Relaxed structures: Im-3m Nb(110) on P2/c GdTaO4(010)

7 cells of Nb(110) on 2 of GdTaO4(010), with [1-13] along [001]; the film is strained by +4.1% and −2.7% in the plane and −1.2% along its normal. The learned potential PET-MAD placed the film on the substrate, for up to three pairs of terminations. DFT then relaxed up to 6 Å on each side of the interface, with the rest of the substrate held and the rest of the film rigid, and the same atoms of each slab alone.

The interface (Gd16Nb35O64Ta16), relaxed in r2SCAN+rVV10:
131
Lattice="0.6189 5.2896 0 -10.282 0 0 0 0 44.8" pbc="T T F"
O -6.265 2.881 6.598
O -1.125 2.881 6.598
O -8.229 5.063 6.597
O -3.088 5.063 6.597
Gd -4.988 1.325 7.553
Gd 0.153 1.325 7.553
Ta -7.25 3.969 7.703
Ta -2.109 3.969 7.703
O -8.621 2.725 8.441
O -3.481 2.725 8.441
O -5.875 5.21 8.444
O -0.734 5.21 8.444
O -8.889 0.063 9.249
O -3.748 0.063 9.249
O -6.227 2.581 9.249
O -1.086 2.581 9.249
Ta -7.557 1.322 9.937
Ta -2.416 1.322 9.937
Gd -4.677 3.968 10.288
Gd 0.464 3.968 10.288
O -6.375 0.508 11.12
O -1.234 0.508 11.12
O -8.741 2.136 11.119
O -3.6 2.136 11.119
O -6.066 3.185 12.012
O -0.925 3.185 12.012
O -8.429 4.75 12.012
O -3.288 4.75 12.012
Gd -4.986 1.322 12.838
Gd 0.155 1.322 12.838
Ta -7.247 3.967 13.232
Ta -2.106 3.967 13.232
O -8.581 2.689 13.949
O -3.44 2.689 13.949
O -5.913 5.245 13.949
O -0.772 5.245 13.949
O -8.891 0.045 14.623
O -3.75 0.045 14.623
O -6.223 2.6 14.623
O -1.082 2.6 14.623
Ta -7.557 1.322 15.341
Ta -2.416 1.322 15.341
Gd -4.677 3.967 15.734
Gd 0.464 3.967 15.734
O -6.375 0.54 16.56
O -1.234 0.54 16.56
O -8.738 2.105 16.56
O -3.597 2.105 16.56
O -6.066 3.185 17.473
O -0.925 3.185 17.473
O -8.429 4.75 17.473
O -3.288 4.75 17.473
Gd -4.986 1.322 18.3
Gd 0.155 1.322 18.3
Ta -7.247 3.967 18.693
Ta -2.106 3.967 18.693
O -8.581 2.689 19.411
O -3.44 2.689 19.411
O -5.913 5.245 19.411
O -0.772 5.245 19.411
O -8.891 0.045 20.085
O -3.75 0.045 20.085
O -6.223 2.6 20.085
O -1.082 2.6 20.085
Ta -7.557 1.322 20.802
Ta -2.416 1.322 20.802
Gd -4.677 3.967 21.196
Gd 0.464 3.967 21.196
O -6.375 0.54 22.022
O -1.234 0.54 22.022
O -8.738 2.105 22.022
O -3.597 2.105 22.022
O -6.052 3.19 22.937
O -0.934 3.212 22.937
O -8.448 4.729 22.937
O -3.306 4.731 22.952
Gd -4.944 1.334 23.785
Gd 0.116 1.325 23.758
Ta -7.236 3.969 24.134
Ta -2.115 3.97 24.18
O -5.93 5.288 24.846
O -8.574 2.667 24.862
O -0.803 5.244 24.914
O -3.426 2.716 24.953
O -8.897 0.068 25.506
O -3.765 0.124 25.525
O -1.06 2.54 25.496
O -6.249 2.659 25.556
Ta -7.574 1.31 26.24
Gd 0.435 3.953 26.415
Ta -2.392 1.321 26.46
Gd -4.651 4.016 26.478
O -0.754 0.615 27.374
O -6.114 0.666 27.398
O -3.928 2.108 27.497
O -8.631 2.374 27.628
Nb -4.522 0.605 28.984
Nb -7.451 1.032 29.04
Nb -0.092 1.879 28.997
Nb -1.161 5.003 29.116
Nb -2.76 2.846 29.159
Nb -8.389 4.006 29.226
Nb -5.668 3.439 29.503
Nb -9.737 0.426 31.398
Nb -2.243 1.247 31.414
Nb -7.999 2.705 31.438
Nb -0.541 3.468 31.412
Nb -3.346 4.305 31.423
Nb -5.081 1.968 31.45
Nb -6.247 4.99 31.471
Nb -4.559 0.472 33.726
Nb -7.409 1.227 33.726
Nb 0.024 1.983 33.726
Nb -2.825 2.739 33.726
Nb -5.675 3.494 33.726
Nb -8.524 4.25 33.726
Nb -1.091 5.006 33.726
Nb -9.698 0.472 36.042
Nb -2.266 1.227 36.042
Nb -5.115 1.983 36.042
Nb -7.964 2.738 36.042
Nb -0.532 3.494 36.042
Nb -3.381 4.25 36.042
Nb -6.23 5.005 36.042
Nb -4.556 0.468 38.246
Nb -7.405 1.224 38.246
Nb 0.028 1.98 38.246
Nb -2.821 2.735 38.246
Nb -5.671 3.491 38.246
Nb -8.52 4.247 38.246
Nb -1.087 5.002 38.246

The strained slab of Im-3m Nb(110) alone (Nb35), relaxed in r2SCAN+rVV10:
35
Lattice="0.6189 5.2896 0 -10.282 0 0 0 0 22.4" pbc="T T F"
Nb -4.627 0.501 6.679
Nb -7.478 1.258 6.681
Nb -0.045 2.011 6.681
Nb -2.893 2.768 6.679
Nb -5.745 3.524 6.682
Nb -8.595 4.278 6.679
Nb -1.157 5.034 6.677
Nb -9.774 0.506 8.887
Nb -2.34 1.262 8.887
Nb -5.189 2.018 8.886
Nb -8.039 2.773 8.887
Nb -0.607 3.528 8.887
Nb -3.455 4.285 8.886
Nb -6.305 5.041 8.886
Nb -4.636 0.51 11.203
Nb -7.485 1.265 11.203
Nb -0.052 2.021 11.203
Nb -2.901 2.777 11.203
Nb -5.751 3.532 11.203
Nb -8.6 4.288 11.203
Nb -1.167 5.044 11.203
Nb -9.774 0.509 13.519
Nb -2.342 1.265 13.519
Nb -5.191 2.021 13.519
Nb -8.04 2.776 13.519
Nb -0.608 3.532 13.519
Nb -3.457 4.288 13.519
Nb -6.306 5.043 13.519
Nb -4.632 0.506 15.723
Nb -7.481 1.262 15.723
Nb -0.048 2.018 15.723
Nb -2.897 2.773 15.723
Nb -5.747 3.529 15.723
Nb -8.596 4.285 15.723
Nb -1.163 5.04 15.723
